Relaxed structures: P63mc PbI2(0001) [4H polytype] on Pmn21 Ag3PSe4(010)

6 cells of PbI2(0001) on 2 of Ag3PSe4(010), with [1-100] along [100]; the film is strained by +0.7% and −0.5% in the plane and +0.0% along its normal. The learned potential PET-MAD placed the film on the substrate, for up to three pairs of terminations. DFT then relaxed up to 6 Å on each side of the interface, with the rest of the substrate held and the rest of the film rigid, and the same atoms of each slab alone.

The interface (48 Ag, 48 I, 16 P, 24 Pb and 64 Se atoms), relaxed in r2SCAN+rVV10:
200
Lattice="0 7.9721 0 -13.6347 0 0 0 0 69.12" pbc="T T F"
Se -9.807 1.784 7.239
Se -2.989 1.784 7.239
Se -9.803 6.195 7.237
Se -2.985 6.195 7.237
Se -12.723 7.962 8.228
Se -5.905 7.962 8.228
P -10.497 0.003 8.382
P -3.679 0.003 8.382
Ag -7.552 2.116 8.383
Ag -0.735 2.116 8.383
Ag -7.555 5.837 8.37
Ag -0.737 5.837 8.37
Ag -9.965 3.989 8.742
Ag -3.147 3.989 8.742
Se -12.836 3.983 9.271
Se -6.019 3.983 9.271
Se -9.579 0.003 10.441
Se -2.762 0.003 10.441
Ag -6.838 0 10.712
Ag -0.02 0 10.712
Se -9.247 3.985 11.275
P -7.016 3.987 11.252
Se -2.43 3.985 11.275
P -0.199 3.987 11.252
Ag -10.624 1.806 12.006
Ag -3.807 1.806 12.006
Ag -10.624 6.166 12.006
Ag -3.807 6.166 12.006
Se -13.167 2.17 12.334
Se -6.349 2.17 12.334
Se -13.167 5.802 12.334
Se -6.349 5.802 12.334
Se -9.758 1.816 14.543
Se -2.941 1.816 14.543
Se -9.758 6.157 14.543
Se -2.941 6.157 14.543
Ag -7.216 2.18 14.87
Ag -0.399 2.18 14.87
Ag -7.216 5.792 14.87
Ag -0.399 5.792 14.87
Se -12.659 0 15.619
Se -5.842 0 15.619
P -10.439 0 15.662
P -3.622 0 15.662
Ag -10.229 3.986 15.988
Ag -3.412 3.986 15.988
Se -12.914 3.986 16.362
Se -6.097 3.986 16.362
Se -9.505 0 17.68
Se -2.688 0 17.68
Ag -6.821 0 18.055
Ag -0.003 0 18.055
Se -9.251 3.986 18.423
P -7.031 3.986 18.38
Se -2.433 3.986 18.423
P -0.213 3.986 18.38
Ag -10.624 1.806 19.172
Ag -3.807 1.806 19.172
Ag -10.624 6.166 19.172
Ag -3.807 6.166 19.172
Se -13.167 2.17 19.5
Se -6.349 2.17 19.5
Se -13.167 5.802 19.5
Se -6.349 5.802 19.5
Se -9.758 1.816 21.708
Se -2.941 1.816 21.708
Se -9.758 6.157 21.708
Se -2.941 6.157 21.708
Ag -7.216 2.18 22.036
Ag -0.399 2.18 22.036
Ag -7.216 5.792 22.036
Ag -0.399 5.792 22.036
Se -12.659 0 22.785
P -10.439 0 22.828
Se -5.842 0 22.785
P -3.622 0 22.828
Ag -10.229 3.986 23.153
Ag -3.412 3.986 23.153
Se -12.914 3.986 23.528
Se -6.097 3.986 23.528
Se -9.505 0 24.846
Se -2.688 0 24.846
Ag -6.821 0 25.221
Ag -0.003 0 25.221
P -7.031 3.986 25.546
P -0.213 3.986 25.546
Se -9.251 3.986 25.589
Se -2.433 3.986 25.589
Ag -10.624 1.806 26.338
Ag -3.807 1.806 26.338
Ag -10.624 6.166 26.338
Ag -3.807 6.166 26.338
Se -13.167 2.17 26.666
Se -6.349 2.17 26.666
Se -13.167 5.802 26.666
Se -6.349 5.802 26.666
Se -9.758 1.816 28.874
Se -2.941 1.816 28.874
Se -9.758 6.157 28.874
Se -2.941 6.157 28.874
Ag -7.216 2.18 29.202
Ag -0.399 2.18 29.202
Ag -7.216 5.792 29.202
Ag -0.399 5.792 29.202
Se -12.65 -0.001 29.95
Se -5.834 -0.001 29.941
P -10.418 0 29.976
P -3.602 0 29.974
Ag -3.427 3.981 30.417
Ag -10.19 3.991 30.488
Se -12.927 3.984 30.712
Se -6.152 3.988 30.739
Se -2.564 0.005 31.944
Se -9.401 7.971 31.958
Ag -6.53 0.026 32.482
Ag -13.349 7.968 32.49
P -0.231 3.995 32.746
P -7.045 3.988 32.798
Ag -4.051 1.882 32.897
Se -2.466 4.028 32.863
Ag -10.888 6.09 32.934
Ag -4.099 6.163 32.934
Ag -10.944 1.807 32.964
Se -9.282 3.947 32.976
Se -13.269 2.196 33.928
Se -6.348 2.195 33.94
Se -13.223 5.777 33.923
Se -6.399 5.804 33.933
I -2.636 3.972 36.82
I -4.896 7.959 36.8
I -9.451 0.048 36.853
I -0.327 7.949 36.885
I -11.594 3.975 36.966
I -7.277 3.975 37.066
Pb -4.883 2.629 38.743
Pb -0.346 2.646 38.72
Pb -2.627 6.598 38.715
Pb -11.687 6.632 38.777
Pb -7.18 6.663 38.768
Pb -9.456 2.621 38.918
I -2.606 1.281 40.595
I -4.89 5.282 40.603
I -0.366 5.285 40.605
I -11.816 1.278 40.689
I -7.086 1.296 40.697
I -9.421 5.34 40.685
I -11.712 3.932 43.953
I -7.167 3.932 43.953
I -2.623 3.932 43.953
I -9.44 7.918 43.953
I -4.895 7.918 43.953
I -0.35 7.918 43.953
Pb -11.713 1.286 45.831
Pb -7.168 1.286 45.831
Pb -2.624 1.286 45.831
Pb -9.441 5.272 45.831
Pb -4.896 5.272 45.831
Pb -0.351 5.272 45.831
I -9.441 2.623 47.709
I -4.896 2.623 47.709
I -0.351 2.623 47.709
I -11.713 6.609 47.709
I -7.168 6.609 47.709
I -2.624 6.609 47.709
I -11.715 3.961 51.007
I -7.17 3.961 51.007
I -2.625 3.961 51.007
I -9.442 7.947 51.007
I -4.897 7.947 51.007
I -0.352 7.947 51.007
Pb -9.444 2.619 52.888
Pb -4.899 2.619 52.888
Pb -0.354 2.619 52.888
Pb -11.716 6.605 52.888
Pb -7.171 6.605 52.888
Pb -2.626 6.605 52.888
I -11.717 1.28 54.768
I -7.173 1.28 54.768
I -2.628 1.28 54.768
I -9.445 5.266 54.768
I -4.9 5.266 54.768
I -0.355 5.266 54.768
I -11.72 3.912 58.095
I -7.176 3.912 58.095
I -2.631 3.912 58.095
I -9.448 7.898 58.095
I -4.903 7.898 58.095
I -0.358 7.898 58.095
Pb -11.718 1.268 59.97
Pb -7.173 1.268 59.97
Pb -2.628 1.268 59.97
Pb -9.445 5.254 59.97
Pb -4.901 5.254 59.97
Pb -0.356 5.254 59.97
I -9.447 2.609 61.853
I -4.903 2.609 61.853
I -0.358 2.609 61.853
I -11.72 6.595 61.853
I -7.175 6.595 61.853
I -2.63 6.595 61.853

The strained slab of P63mc PbI2(0001) [4H polytype] alone (48 I and 24 Pb atoms), relaxed in r2SCAN+rVV10:
72
Lattice="0 7.9721 0 -13.6347 0 0 0 0 38.4" pbc="T T F"
I -11.709 3.975 6.707
I -7.167 3.979 6.706
I -2.62 3.977 6.71
I -9.437 7.964 6.705
I -4.899 7.963 6.703
I -0.352 7.96 6.705
Pb -9.434 2.635 8.588
Pb -4.892 2.633 8.588
Pb -0.343 2.636 8.59
Pb -11.71 6.622 8.59
Pb -7.165 6.623 8.588
Pb -2.622 6.622 8.589
I -11.71 1.297 10.468
I -7.165 1.295 10.466
I -2.62 1.295 10.465
I -9.443 5.283 10.467
I -4.895 5.281 10.468
I -0.349 5.279 10.465
I -11.71 3.929 13.797
I -7.165 3.929 13.797
I -2.62 3.929 13.797
I -9.437 7.916 13.797
I -4.893 7.916 13.797
I -0.348 7.916 13.797
Pb -11.711 1.284 15.675
Pb -7.166 1.284 15.675
Pb -2.621 1.284 15.675
Pb -9.439 5.27 15.675
Pb -4.894 5.27 15.675
Pb -0.349 5.27 15.675
I -9.439 2.621 17.553
I -4.894 2.621 17.553
I -0.349 2.621 17.553
I -11.711 6.607 17.553
I -7.166 6.607 17.553
I -2.621 6.607 17.553
I -11.712 3.959 20.851
I -7.167 3.959 20.851
I -2.623 3.959 20.851
I -9.44 7.945 20.851
I -4.895 7.945 20.851
I -0.35 7.945 20.851
Pb -9.441 2.617 22.731
Pb -4.896 2.617 22.731
Pb -0.351 2.617 22.731
Pb -11.714 6.603 22.731
Pb -7.169 6.603 22.731
Pb -2.624 6.603 22.731
I -11.715 1.278 24.612
I -7.17 1.278 24.612
I -2.625 1.278 24.612
I -9.443 5.264 24.612
I -4.898 5.264 24.612
I -0.353 5.264 24.612
I -11.718 3.91 27.939
I -7.173 3.91 27.939
I -2.628 3.91 27.939
I -9.446 7.896 27.939
I -4.901 7.896 27.939
I -0.356 7.896 27.939
Pb -11.715 1.265 29.814
Pb -7.171 1.265 29.814
Pb -2.626 1.265 29.814
Pb -9.443 5.252 29.814
Pb -4.898 5.252 29.814
Pb -0.353 5.252 29.814
I -9.445 2.607 31.697
I -4.9 2.607 31.697
I -0.355 2.607 31.697
I -11.717 6.593 31.697
I -7.173 6.593 31.697
I -2.628 6.593 31.697
